Relaxed structures from a DFT study of C at the coincidence interface of Al(111) with Al2-terminated α-Al2O3(0001)

They can include metastable forms and reference structures, such as a clean host or a free molecule. Learned potentials proposed many of the starting structures, and made any amorphous part.

A slab (Al112O48), relaxed in r2SCAN with the first 32 atoms held:
160
Lattice="8.4746 4.8928 0 -8.4746 4.8928 0 0 0 36.12" pbc="T T F"
O -1.29 0.753 14.397
O -5.527 3.199 14.397
O -2.948 3.176 14.397
O 2.947 3.199 14.397
O -0.02 3.4 14.397
O -7.185 5.623 14.397
O -1.29 5.645 14.397
O 1.29 5.623 14.397
O -4.257 5.846 14.397
O 4.218 5.846 14.397
O -2.948 8.069 14.397
O -0.02 8.293 14.397
Al 1.406 2.443 15.181
Al -2.832 4.889 15.181
Al 5.643 4.889 15.181
Al 1.406 7.336 15.181
Al 4.231 2.443 15.699
Al -0.007 4.889 15.699
Al 8.468 4.889 15.699
Al 4.231 7.336 15.699
Al 1.406 2.443 17.78
Al -2.832 4.889 17.78
Al 5.643 4.889 17.78
Al 1.406 7.336 17.78
Al -1.419 2.443 18.053
Al -5.656 4.889 18.053
Al 2.818 4.889 18.053
Al -1.419 7.336 18.053
Al 4.231 2.443 18.189
Al -0.007 4.889 18.189
Al 8.468 4.889 18.189
Al 4.231 7.336 18.189
Al 4.213 2.456 6.5
Al -0.025 4.903 6.499
Al 8.45 4.903 6.499
Al 4.213 7.349 6.5
Al -1.424 2.441 7.135
Al -5.662 4.887 7.135
Al 2.813 4.887 7.135
Al -1.424 7.333 7.135
O 0.004 1.503 7.984
O 2.918 1.702 7.978
O -4.233 3.95 7.984
O 4.241 3.95 7.984
O -1.319 4.149 7.978
O 1.289 4.127 7.983
O 7.156 4.149 7.978
O 0.004 6.396 7.984
O -2.948 6.574 7.983
O 2.918 6.595 7.978
O 5.526 6.574 7.983
O 1.289 9.02 7.983
Al 1.404 2.445 8.762
Al -2.833 4.891 8.762
Al 5.642 4.891 8.762
Al 1.404 7.337 8.763
Al 4.231 2.443 9.245
Al -0.006 4.89 9.245
Al 8.469 4.89 9.245
Al 4.231 7.336 9.245
O 1.402 0.949 10.12
O 0.113 3.195 10.12
O 2.702 3.187 10.12
O -2.835 3.395 10.12
O 5.639 3.395 10.12
O -4.125 5.641 10.12
O -1.535 5.633 10.12
O 4.35 5.641 10.12
O 6.939 5.633 10.12
O 1.402 5.842 10.12
O 0.112 8.088 10.12
O 2.702 8.079 10.12
Al -1.419 2.443 10.89
Al -5.657 4.889 10.89
Al 2.818 4.889 10.89
Al -1.419 7.336 10.89
Al 1.406 2.443 11.405
Al -2.831 4.889 11.405
Al 5.643 4.889 11.405
Al 1.406 7.336 11.405
O -2.709 1.692 12.26
O -0.124 1.702 12.26
O -1.425 3.935 12.261
O -6.946 4.139 12.261
O -4.361 4.148 12.26
O 1.528 4.139 12.261
O 4.113 4.148 12.261
O -5.662 6.382 12.261
O 2.813 6.382 12.261
O -2.709 6.585 12.261
O -0.124 6.594 12.261
O -1.425 8.828 12.261
Al 4.231 2.443 13.021
Al -0.007 4.889 13.021
Al 8.468 4.89 13.021
Al 4.231 7.336 13.021
Al -1.419 2.443 13.551
Al -5.657 4.889 13.551
Al 2.818 4.889 13.551
Al -1.419 7.336 13.551
Al 2.796 1.626 20.376
Al 0.008 1.657 20.375
Al -4.23 4.103 20.375
Al -1.442 4.073 20.376
Al 1.427 4.059 20.379
Al 4.245 4.103 20.375
Al 7.033 4.073 20.376
Al -2.81 6.506 20.379
Al 0.008 6.55 20.375
Al 2.796 6.519 20.376
Al 5.664 6.506 20.379
Al 1.427 8.952 20.379
Al -1.414 0.82 22.7
Al -5.651 3.266 22.7
Al -2.832 3.251 22.699
Al -0.015 3.263 22.698
Al 2.823 3.266 22.7
Al -7.069 5.698 22.699
Al -4.252 5.709 22.698
Al -1.414 5.713 22.7
Al 1.406 5.698 22.699
Al 4.223 5.709 22.698
Al -2.831 8.144 22.699
Al -0.015 8.156 22.698
Al -1.418 2.446 25.021
Al 1.407 2.445 25.035
Al 4.231 2.445 25.029
Al -5.656 4.892 25.021
Al -2.83 4.891 25.034
Al -0.007 4.891 25.029
Al 2.819 4.892 25.021
Al 5.644 4.891 25.035
Al 8.468 4.891 25.029
Al -1.418 7.339 25.021
Al 1.407 7.338 25.035
Al 4.231 7.337 25.029
Al -2.827 1.634 27.343
Al -0.01 1.631 27.343
Al -7.065 4.081 27.343
Al -4.247 4.077 27.343
Al -1.416 4.072 27.344
Al 1.41 4.081 27.343
Al 4.228 4.077 27.343
Al -5.654 6.519 27.344
Al -2.827 6.527 27.343
Al -0.01 6.524 27.343
Al 2.821 6.519 27.344
Al -1.416 8.965 27.344
Al 1.405 0.818 29.688
Al -2.832 3.264 29.688
Al -0.002 3.262 29.682
Al 2.82 3.258 29.689
Al 5.643 3.264 29.688
Al -4.239 5.708 29.682
Al -1.417 5.704 29.689
Al 1.405 5.711 29.688
Al 4.236 5.708 29.682
Al 7.057 5.704 29.689
Al -0.002 8.155 29.682
Al 2.82 8.151 29.689

A slab (Al112CO48), relaxed in r2SCAN with the first 32 atoms held:
161
Lattice="8.4746 4.8928 0 -8.4746 4.8928 0 0 0 36.12" pbc="T T F"
O -1.29 0.753 14.397
O -5.527 3.199 14.397
O -2.948 3.176 14.397
O 2.947 3.199 14.397
O -0.02 3.4 14.397
O -7.185 5.623 14.397
O -1.29 5.645 14.397
O 1.29 5.623 14.397
O -4.257 5.846 14.397
O 4.218 5.846 14.397
O -2.948 8.069 14.397
O -0.02 8.293 14.397
Al 1.406 2.443 15.181
Al -2.832 4.889 15.181
Al 5.643 4.889 15.181
Al 1.406 7.336 15.181
Al 4.231 2.443 15.699
Al -0.007 4.889 15.699
Al 8.468 4.889 15.699
Al 4.231 7.336 15.699
Al 1.406 2.443 17.78
Al -2.832 4.889 17.78
Al 5.643 4.889 17.78
Al 1.406 7.336 17.78
Al -1.419 2.443 18.053
Al -5.656 4.889 18.053
Al 2.818 4.889 18.053
Al -1.419 7.336 18.053
Al 4.231 2.443 18.189
Al -0.007 4.889 18.189
Al 8.468 4.889 18.189
Al 4.231 7.336 18.189
Al -1.168 4.464 5.382
C -0.517 6.165 5.649
Al 3.804 7.553 6.481
Al -0.008 0.03 6.598
Al 1.082 5.668 6.686
Al 2.871 3.77 6.863
Al -5.755 4.982 7.191
Al -1.376 7.035 7.175
Al -1.492 2.554 7.269
O 2.515 6.74 7.559
O 2.778 1.821 7.843
O -1.334 8.961 7.781
O 4.271 3.918 7.948
O 5.462 6.583 7.921
O -0.096 1.524 7.974
O -4.322 3.944 8.018
O 1.27 4.102 7.974
O -7.252 4.219 8.046
O -2.889 6.483 7.978
O -1.415 4.079 8.176
O 0.044 6.428 8.183
Al 5.617 4.856 8.633
Al 1.328 2.46 8.825
Al -2.876 4.895 8.812
Al 1.395 7.42 8.854
Al -4.2 7.33 9.06
Al -0.049 4.873 9.228
Al -4.172 2.468 9.29
Al 8.438 4.905 9.292
O 1.382 0.957 10.12
O 2.692 3.167 10.095
O 5.657 3.405 10.066
O -4.16 5.65 10.075
O 6.918 5.637 10.078
O 4.318 5.661 10.06
O 1.42 5.847 10.149
O 2.71 8.062 10.093
O 0.107 3.186 10.151
O -2.869 3.387 10.188
O -1.548 5.63 10.19
O 0.104 8.129 10.162
Al 2.817 4.866 10.839
Al -1.425 2.44 10.919
Al -5.657 4.902 10.894
Al -1.437 7.342 10.89
Al 1.417 2.452 11.422
Al -2.824 4.901 11.433
Al 5.632 4.878 11.352
Al 1.405 7.306 11.447
O -2.71 1.677 12.248
O 4.111 4.149 12.229
O -0.127 1.692 12.259
O -1.427 3.925 12.281
O -6.939 4.135 12.256
O 1.53 4.136 12.268
O -4.366 4.158 12.259
O -5.665 6.38 12.26
O 2.823 6.389 12.273
O -2.724 6.595 12.266
O -0.126 6.596 12.28
O -1.436 8.831 12.252
Al 4.224 2.453 13.016
Al -0.006 4.886 13.028
Al 4.237 7.335 13.022
Al -0.012 9.774 13.019
Al 2.819 4.896 13.535
Al -1.418 2.438 13.561
Al -5.656 4.889 13.557
Al -1.424 7.336 13.553
Al 2.796 1.626 20.376
Al 0.008 1.656 20.375
Al -4.23 4.103 20.375
Al -1.442 4.072 20.376
Al 1.427 4.059 20.379
Al 4.245 4.103 20.375
Al 7.033 4.072 20.376
Al -2.81 6.505 20.379
Al 0.008 6.549 20.375
Al 2.796 6.519 20.376
Al 5.664 6.505 20.379
Al 1.427 8.952 20.379
Al -1.414 0.819 22.7
Al -5.651 3.266 22.7
Al -2.831 3.251 22.699
Al -0.015 3.262 22.698
Al 2.823 3.266 22.7
Al -7.069 5.697 22.699
Al -4.252 5.708 22.698
Al -1.414 5.712 22.7
Al 1.406 5.697 22.699
Al 4.223 5.708 22.698
Al -2.831 8.143 22.699
Al -0.015 8.155 22.698
Al -1.418 2.445 25.021
Al 1.407 2.444 25.035
Al 4.231 2.444 25.029
Al -5.656 4.891 25.021
Al -2.83 4.891 25.035
Al -0.007 4.89 25.029
Al 2.819 4.891 25.021
Al 5.644 4.891 25.035
Al 8.468 4.89 25.029
Al -1.418 7.338 25.021
Al 1.407 7.337 25.035
Al 4.231 7.337 25.029
Al -2.827 1.633 27.344
Al -0.01 1.63 27.343
Al -7.064 4.08 27.344
Al -4.247 4.076 27.343
Al -1.416 4.072 27.344
Al 1.41 4.08 27.343
Al 4.228 4.076 27.343
Al -5.653 6.518 27.344
Al -2.827 6.526 27.344
Al -0.01 6.523 27.343
Al 2.821 6.518 27.344
Al -1.416 8.965 27.344
Al 1.405 0.817 29.688
Al -2.832 3.264 29.688
Al -0.002 3.261 29.683
Al 2.82 3.257 29.689
Al 5.643 3.263 29.688
Al -4.239 5.707 29.683
Al -1.417 5.704 29.689
Al 1.405 5.71 29.688
Al 4.236 5.707 29.683
Al 7.058 5.704 29.689
Al -0.002 8.154 29.682
Al 2.82 8.15 29.689

A slab (Al112O48), relaxed in r2SCAN with the first 32 atoms held:
160
Lattice="8.4746 4.8928 0 -8.4746 4.8928 0 0 0 36.12" pbc="T T F"
O -1.29 0.753 14.397
O -5.527 3.199 14.397
O -2.948 3.176 14.397
O 2.947 3.199 14.397
O -0.02 3.4 14.397
O -7.185 5.623 14.397
O -1.29 5.645 14.397
O 1.29 5.623 14.397
O -4.257 5.846 14.397
O 4.218 5.846 14.397
O -2.948 8.069 14.397
O -0.02 8.293 14.397
Al 1.406 2.443 15.181
Al -2.832 4.889 15.181
Al 5.643 4.889 15.181
Al 1.406 7.336 15.181
Al 4.231 2.443 15.699
Al -0.007 4.889 15.699
Al 8.468 4.889 15.699
Al 4.231 7.336 15.699
Al 1.406 2.443 17.78
Al -2.832 4.889 17.78
Al 5.643 4.889 17.78
Al 1.406 7.336 17.78
Al -1.419 2.443 18.053
Al -5.656 4.889 18.053
Al 2.818 4.889 18.053
Al -1.419 7.336 18.053
Al 4.231 2.443 18.189
Al -0.007 4.889 18.189
Al 8.468 4.889 18.189
Al 4.231 7.336 18.189
Al -0.692 4.979 5.808
Al 3.584 3.082 6.539
Al 0.027 0.032 6.594
Al 4.06 7.401 6.586
Al 1.844 5.212 6.77
Al -1.41 2.586 7.153
Al -5.689 4.923 7.166
Al -1.45 7.178 7.252
O 2.77 6.652 7.81
O -0.035 1.529 7.934
O 2.871 1.754 7.889
O 5.468 6.609 7.868
O -1.306 9.027 7.877
O 4.368 3.861 7.956
O -4.289 3.957 7.998
O -7.208 4.186 8.012
O -1.391 4.143 8.067
O 1.27 4.117 8.076
O -2.894 6.504 8.075
O 0.011 6.474 8.087
Al 5.627 4.899 8.669
Al 1.39 2.48 8.786
Al -2.861 4.877 8.816
Al 1.384 7.386 8.81
Al -0.03 4.901 9.166
Al -4.175 7.335 9.178
Al -0.023 0.014 9.271
Al 4.221 7.34 9.261
O 1.394 0.956 10.108
O 0.104 3.182 10.136
O 2.722 3.163 10.114
O -2.869 3.378 10.137
O 5.667 3.405 10.128
O -4.145 5.636 10.122
O 4.333 5.646 10.058
O 6.919 5.651 10.068
O 1.407 5.867 10.136
O 2.698 8.081 10.109
O -1.531 5.616 10.182
O 0.109 8.129 10.152
Al 2.809 4.875 10.831
Al -1.425 2.45 10.886
Al -5.662 4.9 10.895
Al -1.416 7.33 10.892
Al 1.403 2.45 11.401
Al -2.829 4.898 11.425
Al 5.642 4.877 11.37
Al 1.407 7.322 11.423
O -2.711 1.681 12.245
O 4.111 4.154 12.244
O -0.127 1.692 12.259
O -1.432 3.924 12.275
O -6.94 4.138 12.262
O -4.362 4.149 12.267
O 1.527 4.139 12.258
O -5.67 6.38 12.265
O 2.822 6.388 12.262
O -2.716 6.589 12.275
O -0.123 6.6 12.277
O -1.426 8.836 12.264
Al 4.224 2.451 13.01
Al -0.008 4.888 13.013
Al 4.236 7.333 13.015
Al -0.008 9.779 13.017
Al -1.418 2.438 13.543
Al -5.655 4.889 13.549
Al 2.819 4.894 13.525
Al -1.423 7.338 13.547
Al 2.796 1.626 20.375
Al 0.007 1.657 20.374
Al -4.23 4.103 20.375
Al -1.442 4.072 20.375
Al 1.427 4.059 20.379
Al 4.245 4.103 20.374
Al 7.033 4.072 20.375
Al -2.81 6.505 20.379
Al 0.007 6.549 20.374
Al 2.796 6.519 20.375
Al 5.665 6.505 20.379
Al 1.427 8.952 20.379
Al -1.414 0.819 22.7
Al -5.651 3.266 22.7
Al -2.831 3.251 22.698
Al -0.015 3.262 22.698
Al 2.823 3.266 22.7
Al -7.069 5.697 22.698
Al -4.252 5.709 22.698
Al -1.414 5.712 22.7
Al 1.406 5.697 22.698
Al 4.223 5.708 22.698
Al -2.831 8.143 22.698
Al -0.015 8.155 22.698
Al -1.418 2.445 25.02
Al 1.407 2.444 25.034
Al 4.231 2.444 25.029
Al -5.655 4.892 25.02
Al -2.83 4.891 25.034
Al -0.007 4.891 25.029
Al 2.819 4.892 25.02
Al 5.644 4.891 25.034
Al 8.468 4.891 25.029
Al -1.418 7.338 25.02
Al 1.407 7.337 25.034
Al 4.231 7.337 25.029
Al -2.827 1.634 27.343
Al -0.009 1.63 27.342
Al -7.065 4.08 27.343
Al -4.247 4.077 27.342
Al -1.416 4.072 27.343
Al 1.41 4.08 27.343
Al 4.228 4.077 27.342
Al -5.653 6.518 27.343
Al -2.827 6.527 27.343
Al -0.009 6.523 27.342
Al 2.821 6.518 27.343
Al -1.416 8.965 27.343
Al 1.405 0.817 29.687
Al -2.832 3.264 29.687
Al -0.002 3.261 29.682
Al 2.82 3.257 29.689
Al 5.643 3.264 29.687
Al -4.239 5.708 29.682
Al -1.417 5.704 29.689
Al 1.405 5.71 29.687
Al 4.236 5.708 29.682
Al 7.058 5.704 29.689
Al -0.002 8.154 29.682
Al 2.82 8.15 29.689
